Relaxed point defects in SrMoO4 (I41/a)

Each is one defect in a periodic cell, named by the atoms that it adds and removes. Nearby atoms may have rearranged, and its site needn't be the most stable one. Unless it was free, the lattice is the bulk crystal's, which may come from another functional.

One O vacancy (Mo10O39Sr10), relaxed in r2SCAN:
59
Lattice="8.1163 2.7054 -5.9917 -2.7054 8.1163 -5.9917 -2.7054 8.1163 5.9917" pbc="T T T"
O 4.772 10.799 -9.631
O 6.176 8.021 -9.499
O 3.445 8.047 -8.461
O 1.992 10.914 -8.483
O 3.425 13.491 -8.423
Sr 0.025 9.491 -7.519
Sr 5.419 9.478 -7.51
Mo 2.702 12.19 -7.471
O 3.967 6.021 -6.51
O 1.402 7.515 -6.51
O 3.996 11.435 -6.52
O 1.402 12.908 -6.498
O 6.825 4.831 -5.563
O 3.989 8.718 -5.488
O 1.424 10.198 -5.482
O 3.987 14.138 -5.488
O 1.445 15.638 -5.474
Mo 2.715 4.059 -4.503
Sr 0.017 6.73 -4.457
Sr 5.429 6.753 -4.509
Mo -2.761 9.519 -4.514
Mo 2.714 9.461 -4.507
Sr -0.004 12.161 -4.494
Mo 2.714 14.876 -4.496
O 3.459 5.339 -3.529
O 1.984 8.177 -3.525
O -1.891 10.723 -3.545
O 3.467 10.739 -3.536
O 1.959 13.596 -3.529
O 0.776 5.313 -2.468
O -0.707 8.169 -2.475
O 4.704 8.191 -2.472
O 0.772 10.735 -2.483
O -0.747 13.609 -2.476
Mo 0.005 4.044 -1.495
Sr 2.726 6.766 -1.497
Mo 0.017 9.464 -1.503
Mo 5.421 9.491 -1.501
Sr -2.693 12.169 -1.516
Sr 2.704 12.182 -1.519
Mo -0.013 14.889 -1.493
O 1.271 3.263 -0.517
O -1.267 4.818 -0.531
O 1.293 8.724 -0.518
O -1.27 10.212 -0.536
O 4.126 10.225 -0.545
O -4.111 14.208 -0.494
O 1.287 6.012 0.511
O -1.27 7.513 0.516
O 1.282 11.432 0.505
O -1.284 12.915 0.521
Mo 0.012 6.765 1.488
Sr -2.692 9.474 1.486
Sr 2.726 9.476 1.487
O -0.736 5.492 2.47
O 0.756 8.045 2.467
O -0.724 10.889 2.467
O -1.946 8.078 3.529
O -3.449 10.905 3.493
